Relaxed crystal structures

Zn2SnON2 (I-4m2), relaxed in r2SCAN:
{"group": "I-4m2", "cell": {"a": 3.353, "c": 13.755}, "sites": [["Sn", "2a", 0, 0, 0], ["Zn", "4e", 0, 0, 0.3285], ["N", "4f", 0, 0.5, 0.088], ["O", "2d", 0, 0.5, 0.75]]}

ZnAl2SnN4 (P-42m), relaxed in r2SCAN:
{"group": "P-42m", "cell": {"a": 4.542, "c": 4.586}, "sites": [["Zn", "1a", 0, 0, 0], ["Sn", "1d", 0.5, 0.5, 0], ["Al", "2f", 0.5, 0, 0.5], ["N", "4n", 0.2476, 0.2476, 0.2767]]}

ZnAl2SnN4 (I-42m), relaxed in r2SCAN:
{"group": "I-42m", "cell": {"a": 4.543, "c": 9.177}, "sites": [["Zn", "2a", 0, 0, 0], ["Sn", "2b", 0, 0, 0.5], ["Al", "4d", 0, 0.5, 0.25], ["N", "8i", 0.2485, 0.2485, 0.1384]]}
